Relaxed structures from a DFT study of C on Si's site near the interface of nitrided SiO2 on the polar faces of 4H-SiC

They can include metastable forms and reference structures, such as a clean host or a free molecule. Learned potentials proposed many of the starting structures, and made any amorphous part.

A periodic cell (C84H3N13O62Si121, charge +4), relaxed in r2SCAN:
283
Lattice="11.0972 0 0 -0.4268 11.089 0 -0.4669 -0.38 26.8402" pbc="T T T"
C 7.971 0.72 0.541
C 2.007 2.077 0.712
C 6.33 6.529 0.743
C 3.267 7.303 0.683
C 0.191 7.967 0.675
C 10.112 2.958 0.792
N 4.989 1.396 0.923
C 1.198 5.076 0.867
N 8.36 8.807 0.887
N 5.392 9.585 0.86
N 2.433 10.269 0.945
N 10.526 10.992 0.899
N 7.077 3.625 0.975
N 4.174 4.301 0.977
N 9.233 5.842 1.012
Si 5.013 7.868 1.243
Si 7.089 10.031 1.225
Si 1.559 0.344 1.329
Si 9.71 1.158 1.284
Si 6.667 1.919 1.326
Si 3.737 2.605 1.329
Si 1.975 8.57 1.308
Si 10.031 9.309 1.269
Si 4.126 10.774 1.329
Si 0.745 3.348 1.405
Si 8.76 4.154 1.408
Si 5.824 4.794 1.416
Si 2.926 5.533 1.408
Si -0.176 6.269 1.447
Si 8.033 7.096 1.382
C 1.561 0.398 3.247
C 9.667 1.155 3.213
C 6.69 1.876 3.242
C 4.977 7.789 3.184
C 1.975 8.518 3.229
C 10.11 9.263 3.209
C 7.113 10.047 3.178
C 4.131 10.747 3.236
C 3.694 2.608 3.256
C 0.725 3.355 3.299
C 8.809 4.11 3.297
C 5.834 4.844 3.303
C 2.861 5.581 3.296
C -0.14 6.311 3.317
C 7.961 7.079 3.274
Si 6.263 0.156 3.849
Si 3.278 0.879 3.841
Si 6.68 8.319 3.831
Si 3.697 9.02 3.832
Si 0.706 9.76 3.846
Si 8.819 10.508 3.821
Si 0.281 1.623 3.853
Si 8.388 2.375 3.865
Si 5.406 3.105 3.872
Si 2.435 3.848 3.882
Si 10.522 4.587 3.898
Si 7.533 5.353 3.897
Si 4.564 6.084 3.88
Si 1.571 6.808 3.884
Si 9.668 7.565 3.882
C 6.265 0.154 5.774
C 3.293 0.874 5.763
C 0.29 1.625 5.789
C 8.392 2.376 5.782
C 5.404 3.105 5.804
C 2.432 3.847 5.81
C 10.521 4.6 5.803
C 7.522 5.353 5.797
C 4.554 6.082 5.788
C 1.565 6.815 5.797
C 9.663 7.577 5.788
C 6.673 8.306 5.761
C 3.698 9.017 5.764
C 0.718 9.768 5.789
C 8.821 10.509 5.751
Si 1.596 0.403 6.319
Si 3.7 2.586 6.329
Si 0.707 3.364 6.349
Si 9.667 1.134 6.364
Si 6.691 1.87 6.388
Si 8.793 4.117 6.367
Si 5.816 4.844 6.396
Si 2.854 5.59 6.385
Si -0.159 6.347 6.372
Si 7.952 7.08 6.391
Si 4.98 7.8 6.39
Si 2 8.534 6.395
Si 10.1 9.298 6.39
Si 7.116 10.015 6.378
Si 4.146 10.727 6.376
C 1.72 0.519 8.325
C 9.683 1.159 8.273
C 6.681 1.878 8.302
C 3.596 2.467 8.331
C 0.608 3.465 8.276
C 8.743 4.152 8.257
C 5.763 4.809 8.308
C 2.826 5.577 8.292
C -0.194 6.398 8.266
C 7.947 7.084 8.306
C 4.975 7.785 8.304
C 1.993 8.546 8.321
C 10.136 9.353 8.309
C 7.124 10.017 8.295
C 4.159 10.712 8.31
C 2.301 1.838 8.649
Si -0.085 -0.007 8.934
Si 7.97 0.638 8.924
Si 5.015 1.319 8.924
Si 9.916 2.898 8.865
Si 7.065 3.614 8.921
Si 4.056 4.306 8.94
Si 1.101 5.278 8.893
Si 9.219 5.858 8.916
Si 6.236 6.553 8.932
Si 3.282 7.304 8.947
Si 0.273 8.094 8.94
Si 8.411 8.814 8.93
Si 5.437 9.485 8.943
Si 2.481 10.232 8.946
C 1.364 2.741 9.214
C 10.012 2.867 10.695
C 1.132 5.185 10.733
C 7.991 0.633 10.829
C 4.986 1.352 10.833
C 7.107 3.607 10.822
C 9.252 5.825 10.822
C 6.259 6.551 10.839
C 8.414 8.8 10.835
C -0.076 -0.038 10.854
C 4.097 4.313 10.858
C 3.282 7.276 10.862
C 0.272 8.054 10.856
C 5.418 9.485 10.855
C 2.441 10.255 10.876
Si 0.647 3.424 10.958
Si 8.824 4.099 11.431
Si 7.981 7.06 11.448
Si 9.694 1.17 11.454
Si 6.749 1.883 11.468
Si 5.885 4.845 11.504
Si 2.818 5.561 11.509
Si -0.154 6.321 11.489
Si 4.987 7.754 11.518
Si 1.977 8.451 11.523
Si 10.101 9.266 11.509
Si 7.121 10.001 11.48
Si 4.169 10.706 11.512
Si 4.039 2.676 11.64
Si 1.527 0.057 11.722
C 0.92 3.14 12.661
C 9.755 1.151 13.327
C 6.725 1.869 13.326
C 8.934 4.027 13.323
C 8.009 7.046 13.305
C 3.746 2.567 13.421
C 5.931 4.814 13.404
C 2.841 5.475 13.414
C -0.103 6.219 13.412
C 4.982 7.701 13.431
C 1.982 8.447 13.391
C 10.131 9.288 13.408
C 7.131 9.995 13.36
C 4.168 10.684 13.383
C 1.628 0.342 13.561
Si 0.391 1.787 13.822
Si 2.261 3.705 13.812
Si -0.327 4.341 13.751
Si 8.451 2.343 13.949
Si 7.7 5.322 13.94
Si 6.293 0.141 13.996
Si 9.681 7.548 13.99
Si 6.715 8.246 14.006
Si 3.701 8.946 13.972
Si 8.821 10.533 13.98
Si 3.389 0.832 14.072
Si 5.523 3.121 14.073
Si 4.57 5.941 14.084
Si 1.582 6.69 14.121
Si 0.726 9.649 14.162
C 0.762 3.279 15.012
O 7.987 5.407 15.538
H 6.724 8.241 15.483
O 8.436 2.186 15.573
O 3.485 8.92 15.579
O 8.588 10.744 15.597
N 6.339 0.411 15.716
O 3.674 0.956 15.672
O 4.542 5.642 15.699
N 9.52 7.734 15.682
N 5.417 3.093 15.793
N 1.653 6.745 15.873
N 0.75 9.37 15.869
H 0.679 3.313 16.095
Si 7.964 0.757 16.248
Si 5.096 1.451 16.362
Si 2.157 8.379 16.358
Si 9.021 6.263 16.462
O 10.402 5.386 16.664
Si 5.018 4.495 16.791
Si -0.627 8.729 16.758
Si 0.635 6.194 17.22
O 6.135 5.19 17.72
O 0.042 7.624 17.736
O 7.937 0.885 17.809
O 3.909 3.905 17.834
O 8.256 6.727 17.763
O 2.628 8.336 17.862
O 9.747 9.645 17.854
O 4.941 1.519 17.957
O 1.178 5.603 18.631
Si 6.897 6.355 18.562
O 5.997 7.693 18.682
O 0.298 0.599 18.814
Si 3.994 2.579 18.801
O 2.527 1.942 18.954
Si 7.629 0.387 19.329
O 6.032 10.348 19.325
O 2.088 10.374 19.344
Si 10.017 10.441 19.251
Si 2.494 8.812 19.403
Si 1.735 0.692 19.571
O 9.011 -0.258 19.808
Si 5.564 8.838 19.759
O 7.449 5.806 19.957
O 3.976 8.75 20.018
O 10.158 6.193 20.122
Si 0.698 6.333 20.064
O 1.446 7.794 20.107
O 7.42 1.739 20.17
O 4.621 2.836 20.244
O -0.367 9.77 20.573
Si 8.819 5.517 20.784
O 8.932 3.894 20.897
O 6.274 8.446 21.144
O 1.438 0.817 21.166
Si 7.922 2.717 21.381
O 1.209 5.608 21.415
Si 5.122 2.63 21.772
Si 0.214 10.644 21.843
O 6.546 3.387 21.936
O 5.409 1.078 22.155
O 8.582 6.164 22.233
O 7.578 10.453 22.174
O 8.661 1.848 22.533
Si 6.607 9.216 22.513
O 10.528 0.036 22.771
O 3.973 3.139 22.77
O 1.258 9.878 22.818
Si 8.978 0.333 23.011
Si 1.302 5.774 23.017
O 5.286 9.8 23.232
O 2.367 6.914 23.444
Si 5.259 0.228 23.524
Si 7.724 6.634 23.497
O 7.339 8.189 23.478
O 1.817 4.375 23.612
O 6.386 5.732 23.661
O -0.095 6.151 23.733
O 3.705 0.217 23.892
Si 3.185 3.669 24.062
Si 2.024 10.346 24.173
O 8.639 0.023 24.587
O 6.128 0.857 24.77
O 4.202 4.683 24.812
Si 5.296 5.867 24.831
O 8.622 6.541 24.823
O 4.585 7.326 24.766
Si 2.984 7.524 24.795
O 2.55 9.051 24.968
O 1.49 0.126 25.142
O 2.658 2.531 25.096
Si 10.117 6.067 25.077
O -0.068 2.167 25.204
O 8.246 2.389 25.355
Si 7.59 0.879 25.484
O 9.982 4.488 25.473
Si 1.412 1.658 25.657
Si 9.72 2.928 25.794
O 2.49 6.694 26.124
O -0.299 7.159 26.121
O 6.147 5.846 26.212
H 0.772 4.7 26.615

A periodic cell (C84H3N13O62Si121, charge +2), relaxed in r2SCAN:
283
Lattice="11.0972 0 0 -0.4268 11.089 0 -0.4669 -0.38 26.8402" pbc="T T T"
C 7.97 0.719 0.553
C 2.011 2.077 0.719
C 3.272 7.305 0.689
C 0.196 7.965 0.684
C 10.113 2.958 0.802
C 6.327 6.534 0.762
N 4.992 1.4 0.931
C 1.202 5.077 0.872
N 8.361 8.806 0.9
N 5.392 9.587 0.873
N 2.436 10.272 0.95
N 10.528 10.991 0.908
N 7.082 3.628 0.986
N 4.179 4.306 0.984
N 9.236 5.843 1.02
Si 9.711 1.156 1.306
Si 5.013 7.873 1.274
Si 1.98 8.572 1.324
Si 10.033 9.308 1.292
Si 7.089 10.029 1.255
Si 1.562 0.345 1.355
Si 6.667 1.923 1.352
Si 3.742 2.61 1.354
Si 0.748 3.351 1.419
Si 8.764 4.155 1.433
Si 5.828 4.797 1.442
Si 2.931 5.538 1.424
Si 8.035 7.095 1.407
Si 4.126 10.779 1.356
Si -0.172 6.269 1.467
C 9.663 1.156 3.22
C 4.979 7.796 3.202
C 1.977 8.525 3.237
C 10.114 9.263 3.222
C 7.114 10.051 3.194
C 1.562 0.404 3.255
C 6.69 1.881 3.256
C 3.695 2.615 3.264
C 0.73 3.357 3.297
C 8.818 4.11 3.313
C 5.84 4.847 3.319
C 2.868 5.592 3.3
C -0.133 6.311 3.329
C 7.967 7.078 3.29
C 4.128 10.757 3.253
Si 8.822 10.509 3.845
Si 6.262 0.163 3.878
Si 3.274 0.891 3.876
Si 0.278 1.628 3.868
Si 8.387 2.376 3.892
Si 5.402 3.11 3.903
Si 2.438 3.859 3.896
Si 10.534 4.583 3.921
Si 7.542 5.35 3.928
Si 4.57 6.089 3.904
Si 1.577 6.816 3.908
Si 9.677 7.563 3.91
Si 6.685 8.32 3.859
Si 3.697 9.03 3.86
Si 0.709 9.77 3.874
C 6.26 0.163 5.789
C 3.276 0.899 5.784
C 0.274 1.637 5.772
C 8.385 2.376 5.797
C 5.394 3.114 5.822
C 2.429 3.872 5.791
C 10.539 4.592 5.825
C 7.541 5.345 5.819
C 4.568 6.091 5.801
C 1.575 6.831 5.809
C 9.68 7.567 5.807
C 6.684 8.307 5.776
C 3.7 9.033 5.778
C 0.718 9.787 5.803
C 8.821 10.506 5.762
Si 1.57 0.435 6.369
Si 9.661 1.134 6.389
Si 6.678 1.881 6.425
Si 3.676 2.621 6.381
Si 0.73 3.352 6.361
Si 8.817 4.105 6.409
Si 5.831 4.847 6.429
Si 2.865 5.606 6.407
Si -0.135 6.335 6.411
Si 7.967 7.075 6.419
Si 4.985 7.813 6.414
Si 2 8.557 6.426
Si 10.106 9.294 6.417
Si 7.113 10.022 6.404
Si 4.132 10.752 6.409
C 1.626 0.667 8.344
C 9.652 1.13 8.282
C 6.638 1.897 8.324
C 0.881 3.213 8.315
C 8.846 4.102 8.288
C 5.808 4.813 8.325
C 2.87 5.618 8.297
C -0.127 6.311 8.294
C 7.977 7.068 8.32
C 4.985 7.808 8.312
C 1.988 8.601 8.331
C 10.143 9.323 8.317
C 7.115 10.021 8.305
C 4.133 10.753 8.317
C 3.453 2.566 8.353
C 1.986 2.149 8.473
Si 7.943 0.654 8.942
Si 10.103 2.829 8.863
Si 1.192 5.105 8.882
Si 9.265 5.826 8.934
Si 6.25 6.563 8.946
Si 8.414 8.813 8.942
Si -0.11 -0.011 8.953
Si 4.914 1.381 8.962
Si 7.123 3.609 8.951
Si 4.071 4.337 8.962
Si 3.281 7.344 8.957
Si 0.295 8.056 8.957
Si 5.416 9.519 8.955
Si 2.432 10.342 8.975
C 10.059 2.873 10.729
C 7.988 0.658 10.837
C 1.149 5.151 10.757
C 9.265 5.832 10.843
C 6.265 6.563 10.84
C 8.416 8.809 10.835
C -0.093 -0.062 10.859
C 4.987 1.389 10.858
C 7.145 3.624 10.857
C 4.134 4.331 10.866
C 3.277 7.296 10.859
C 0.28 8.045 10.87
C 5.415 9.507 10.86
C 2.427 10.265 10.886
Si 0.652 3.432 11.086
C 1.974 2.156 11.31
Si 9.708 1.162 11.442
Si 7.976 7.08 11.426
Si 6.712 1.895 11.465
Si 8.865 4.114 11.472
Si 5.856 4.84 11.479
Si 2.853 5.564 11.478
Si -0.141 6.314 11.495
Si 4.984 7.771 11.501
Si 1.989 8.516 11.493
Si 10.12 9.308 11.476
Si 7.123 10.023 11.466
Si 4.149 10.746 11.495
Si 1.598 0.37 11.606
Si 3.751 2.616 11.562
C 1.275 2.828 12.591
C 9.758 1.197 13.328
C 6.745 1.898 13.335
C 7.988 7.083 13.286
C 8.938 4.101 13.439
C 5.902 4.835 13.387
C 2.833 5.5 13.389
C 4.973 7.724 13.424
C 1.987 8.476 13.377
C 10.129 9.335 13.384
C 7.136 10.026 13.354
C 4.171 10.716 13.387
C 3.816 2.607 13.472
C -0.129 6.287 13.458
C 1.631 0.334 13.613
Si 0.418 1.779 13.818
Si 2.317 3.713 13.801
Si 7.614 5.37 13.903
Si 9.646 7.637 13.94
Si 3.701 8.985 13.948
Si 6.296 0.173 13.977
Si 8.455 2.373 13.963
Si 1.597 6.732 14.049
Si 6.696 8.286 13.98
Si 8.832 10.574 13.956
Si 3.384 0.876 14.084
Si 5.504 3.128 14.056
Si 4.556 5.958 14.063
Si 0.734 9.699 14.121
Si 10.545 4.66 14.32
C 0.732 3.366 14.919
O 7.82 5.506 15.528
H 6.7 8.273 15.46
O 8.464 2.198 15.599
N 9.41 7.817 15.647
O 3.486 8.929 15.571
O 8.617 10.753 15.593
N 6.363 0.416 15.715
O 3.7 0.964 15.702
O 4.532 5.64 15.694
N 5.473 3.104 15.807
N 1.668 6.734 15.822
N 0.723 9.333 15.851
H 0.728 3.323 16.01
Si 7.983 0.757 16.23
O 10.357 5.374 16.204
Si 5.129 1.467 16.349
Si 2.144 8.38 16.292
Si 8.909 6.349 16.36
Si 10.443 8.72 16.714
Si 5.02 4.483 16.763
Si 0.619 6.153 17.065
O -0.116 7.475 17.632
O 6.108 5.187 17.739
O 7.973 0.856 17.804
O 3.909 3.893 17.829
O 8.336 6.586 17.807
O 2.539 8.299 17.818
O 9.788 9.596 17.887
O 4.983 1.518 17.959
O 1.033 5.509 18.51
Si 6.914 6.313 18.56
O 6.085 7.699 18.657
O 0.302 0.578 18.834
Si 4.013 2.56 18.777
O 2.551 1.9 18.946
Si 7.635 0.359 19.304
O 6.024 10.331 19.317
Si 10.023 10.416 19.264
Si 2.473 8.762 19.353
O 2.085 10.329 19.368
Si 1.75 0.663 19.571
Si 5.568 8.814 19.726
O 8.58 10.792 19.81
O 3.972 8.668 19.93
O 7.412 5.78 19.985
Si 0.643 6.272 19.982
O 1.408 7.723 20.016
O 10.112 6.152 20.103
O 7.418 1.702 20.164
O 4.609 2.82 20.241
O -0.364 9.754 20.594
Si 8.789 5.477 20.789
O 8.921 3.855 20.885
O 6.232 8.437 21.139
O 1.451 0.803 21.168
Si 7.912 2.676 21.374
O 1.174 5.589 21.361
Si 5.116 2.605 21.762
O 6.542 3.36 21.924
Si 0.22 10.639 21.854
O 5.41 1.054 22.151
O 8.576 6.112 22.245
O 7.594 10.407 22.182
O 8.646 1.814 22.53
Si 6.595 9.189 22.509
O 10.53 0.034 22.777
O 3.978 3.11 22.771
O 1.262 9.873 22.826
Si 8.975 0.305 23.023
Si 1.282 5.76 22.973
O 5.29 9.791 23.242
O 2.335 6.907 23.422
Si 5.266 0.22 23.533
O 1.821 4.361 23.546
Si 7.72 6.593 23.509
O 7.315 8.14 23.458
O 6.394 5.679 23.684
O -0.103 6.121 23.72
O 3.71 0.209 23.897
Si 3.174 3.656 24.048
Si 2.028 10.341 24.184
O 8.631 0.002 24.595
O 4.573 7.304 24.688
O 6.137 0.852 24.769
O 4.186 4.671 24.799
Si 5.284 5.851 24.835
O 8.632 6.538 24.824
Si 2.974 7.504 24.777
O 2.555 9.036 24.955
O 1.493 0.123 25.144
O 2.635 2.531 25.08
Si 10.126 6.056 25.086
O -0.073 2.154 25.213
O 8.253 2.373 25.352
Si 7.592 0.867 25.507
O 9.981 4.476 25.468
Si 1.407 1.651 25.677
Si 9.719 2.919 25.815
O 2.515 6.687 26.118
O -0.291 7.152 26.119
O 6.118 5.868 26.218
H 0.778 4.705 26.622

A periodic cell (C84H3N13O62Si121, charge +1, net moment 1 μB), relaxed in r2SCAN:
283
Lattice="11.0972 0 0 -0.4268 11.089 0 -0.4669 -0.38 26.8402" pbc="T T T"
C 7.984 0.701 0.549
C 2.026 2.058 0.715
C 3.284 7.287 0.698
C 0.208 7.944 0.694
C 10.129 2.938 0.802
C 6.341 6.511 0.761
N 5.005 1.376 0.93
C 1.215 5.056 0.871
N 8.377 8.784 0.899
N 5.406 9.565 0.872
N 2.449 10.249 0.948
N 10.543 10.969 0.906
N 7.097 3.606 0.986
N 4.194 4.283 0.982
N 9.251 5.821 1.019
Si 9.727 1.134 1.308
Si 5.028 7.852 1.278
Si 1.992 8.553 1.337
Si 10.048 9.288 1.302
Si 7.104 10.008 1.253
Si 1.576 0.325 1.358
Si 6.68 1.901 1.355
Si 3.756 2.587 1.36
Si 0.764 3.329 1.425
Si 8.78 4.132 1.438
Si 5.843 4.773 1.444
Si 2.945 5.513 1.428
Si 8.051 7.074 1.409
Si 4.139 10.757 1.36
Si -0.158 6.245 1.473
C 9.682 1.132 3.218
C 4.994 7.77 3.2
C 1.99 8.5 3.24
C 10.13 9.238 3.223
C 7.129 10.027 3.189
C 1.578 0.38 3.252
C 6.705 1.856 3.254
C 3.71 2.59 3.262
C 0.747 3.331 3.296
C 8.835 4.085 3.312
C 5.855 4.821 3.316
C 2.882 5.564 3.3
C -0.119 6.281 3.331
C 7.981 7.053 3.288
C 4.141 10.732 3.252
Si 8.836 10.486 3.847
Si 6.275 0.138 3.878
Si 3.284 0.87 3.89
Si 0.299 1.604 3.884
Si 8.403 2.35 3.893
Si 5.414 3.084 3.913
Si 2.452 3.827 3.913
Si 10.555 4.552 3.937
Si 7.558 5.324 3.929
Si 4.583 6.062 3.906
Si 1.591 6.788 3.912
Si 9.693 7.536 3.913
Si 6.7 8.296 3.86
Si 3.711 9.006 3.863
Si 0.724 9.751 3.888
C 6.275 0.134 5.782
C 3.29 0.872 5.785
C 0.297 1.607 5.778
C 8.405 2.347 5.789
C 5.406 3.084 5.819
C 2.447 3.836 5.797
C 10.565 4.552 5.831
C 7.559 5.316 5.814
C 4.582 6.061 5.796
C 1.59 6.797 5.805
C 9.695 7.534 5.804
C 6.697 8.278 5.772
C 3.713 9.003 5.773
C 0.734 9.761 5.804
C 8.837 10.476 5.756
Si 1.593 0.41 6.431
Si 9.688 1.106 6.39
Si 6.697 1.855 6.418
Si 3.688 2.586 6.442
Si 0.763 3.307 6.436
Si 8.842 4.073 6.412
Si 5.848 4.814 6.425
Si 2.879 5.564 6.412
Si -0.118 6.294 6.417
Si 7.983 7.044 6.419
Si 4.998 7.781 6.415
Si 2.011 8.522 6.425
Si 10.125 9.261 6.415
Si 7.13 9.994 6.402
Si 4.143 10.726 6.407
C 1.635 0.563 8.346
C 9.676 1.101 8.27
C 6.67 1.866 8.307
C 0.867 3.21 8.342
C 8.853 4.075 8.285
C 5.829 4.796 8.313
C 2.88 5.576 8.291
C -0.118 6.284 8.294
C 7.986 7.041 8.313
C 4.993 7.778 8.308
C 2.001 8.547 8.322
C 10.144 9.281 8.309
C 7.127 9.994 8.298
C 4.141 10.725 8.303
C 3.539 2.544 8.353
Si -0.094 -0.061 8.943
Si 7.971 0.628 8.935
Si 4.948 1.361 8.943
C 2.048 2.069 8.893
Si 10.134 2.806 8.873
Si 7.136 3.583 8.938
Si 1.197 5.057 8.898
Si 9.278 5.795 8.937
Si 6.267 6.536 8.947
Si 8.423 8.778 8.942
Si 5.424 9.492 8.947
Si 4.103 4.304 8.956
Si 3.289 7.295 8.958
Si 0.302 8.018 8.955
Si 2.433 10.285 8.96
C 2.031 2.091 10.53
C 10.077 2.835 10.715
C -0.118 -0.091 10.837
C 7.98 0.636 10.829
C 4.985 1.366 10.827
C 7.134 3.599 10.828
C 1.167 5.118 10.752
C 9.271 5.803 10.834
C 6.273 6.548 10.838
C 8.414 8.783 10.833
C 5.412 9.487 10.844
C 4.144 4.34 10.853
C 3.278 7.279 10.861
C 0.278 8.023 10.858
C 2.424 10.238 10.859
Si 0.738 3.331 11.095
Si 1.585 0.42 11.449
Si 9.699 1.149 11.443
Si 6.69 1.878 11.443
Si 3.681 2.606 11.408
Si 8.86 4.067 11.439
Si 7.988 7.052 11.441
Si 5.86 4.828 11.482
Si 2.841 5.55 11.497
Si -0.122 6.283 11.491
Si 4.983 7.757 11.5
Si 1.98 8.505 11.491
Si 10.114 9.288 11.48
Si 7.115 10.003 11.462
Si 4.136 10.731 11.468
C 0.761 3.301 12.828
C 9.722 1.171 13.335
C 6.68 1.885 13.307
C 3.676 2.606 13.327
C 7.999 7.059 13.303
C 7.108 10.01 13.345
C 4.137 10.713 13.35
C 8.906 4.047 13.35
C 5.905 4.834 13.39
C 2.827 5.505 13.427
C -0.123 6.249 13.437
C 4.969 7.725 13.417
C 1.969 8.488 13.369
C 10.111 9.314 13.384
C 1.594 0.425 13.453
Si 0.36 1.835 13.879
Si 8.402 2.361 13.932
Si 2.215 3.734 13.87
Si -0.361 4.373 13.869
Si 7.667 5.332 13.93
Si 3.683 8.987 13.935
Si 6.252 0.163 13.954
Si 3.329 0.892 13.99
Si 5.412 3.13 13.979
Si 9.677 7.584 13.963
Si 6.699 8.265 13.981
Si 8.8 10.555 13.955
Si 4.552 5.967 14.062
Si 1.567 6.736 14.092
Si 0.718 9.749 14.064
C 0.737 3.3 15.159
O 7.962 5.452 15.54
H 6.71 8.258 15.461
O 3.626 0.979 15.613
O 8.381 2.196 15.569
O 3.487 8.954 15.555
O 8.546 10.745 15.585
N 6.292 0.417 15.692
N 5.351 3.11 15.737
O 4.551 5.69 15.698
N 9.505 7.783 15.67
N 0.736 9.442 15.811
N 1.636 6.807 15.863
Si 7.914 0.759 16.206
H 0.712 3.284 16.247
Si 5.042 1.471 16.292
Si 2.134 8.452 16.302
Si 8.993 6.324 16.438
Si 5.008 4.502 16.737
O 10.369 5.451 16.694
Si -0.623 8.79 16.701
Si 0.616 6.266 17.186
O 6.131 5.173 17.705
O 0.034 7.698 17.72
O 7.907 0.874 17.782
O 3.914 3.939 17.833
O 8.227 6.775 17.756
O 2.591 8.437 17.826
O 9.761 9.705 17.826
O 4.893 1.524 17.905
Si 6.877 6.349 18.529
O 1.163 5.666 18.61
O 5.957 7.674 18.691
O 0.279 0.658 18.833
Si 3.991 2.598 18.761
O 2.508 2 18.972
Si 10.009 10.477 19.224
Si 7.616 0.384 19.289
O 6.022 10.341 19.326
Si 2.468 8.863 19.368
O 2.076 10.431 19.377
Si 1.719 0.748 19.578
Si 5.535 8.835 19.745
O 8.998 -0.247 19.793
O 7.438 5.806 19.935
Si 0.683 6.38 20.033
O 3.946 8.774 20
O 7.409 1.734 20.147
O 10.143 6.216 20.117
O 1.427 7.843 20.093
O 4.629 2.811 20.219
O -0.378 9.81 20.56
Si 8.806 5.519 20.755
O 8.929 3.892 20.87
O 6.23 8.445 21.144
O 1.414 0.866 21.179
Si 7.919 2.711 21.349
O 1.195 5.657 21.395
Si 5.127 2.619 21.744
Si 0.207 10.672 21.832
O 6.547 3.387 21.91
O 5.433 1.074 22.154
O 8.571 6.139 22.221
O 7.588 10.428 22.163
O 8.65 1.837 22.507
Si 6.601 9.205 22.505
O 10.522 0.039 22.778
O 3.983 3.123 22.753
O 1.26 9.901 22.797
Si 8.967 0.326 23.003
Si 1.297 5.782 22.999
O 5.302 9.806 23.25
O 2.357 6.917 23.448
Si 5.274 0.236 23.53
Si 7.727 6.612 23.494
O 7.332 8.164 23.458
O 1.828 4.372 23.553
O 6.395 5.706 23.672
O -0.093 6.133 23.738
O 3.713 0.226 23.87
Si 3.184 3.662 24.038
Si 2.033 10.355 24.155
O 8.621 0.011 24.574
O 4.591 7.316 24.727
O 6.133 0.865 24.778
O 4.196 4.679 24.789
Si 5.297 5.857 24.836
O 8.635 6.535 24.812
Si 2.993 7.524 24.794
O 2.57 9.058 24.935
O 1.502 0.127 25.127
O 2.648 2.534 25.072
Si 10.125 6.052 25.093
O -0.058 2.158 25.211
O 8.262 2.369 25.355
Si 7.595 0.866 25.507
O 9.982 4.471 25.469
Si 1.422 1.651 25.674
Si 9.73 2.911 25.818
O 2.514 6.705 26.127
O -0.292 7.143 26.128
O 6.135 5.846 26.218
H 0.79 4.685 26.62
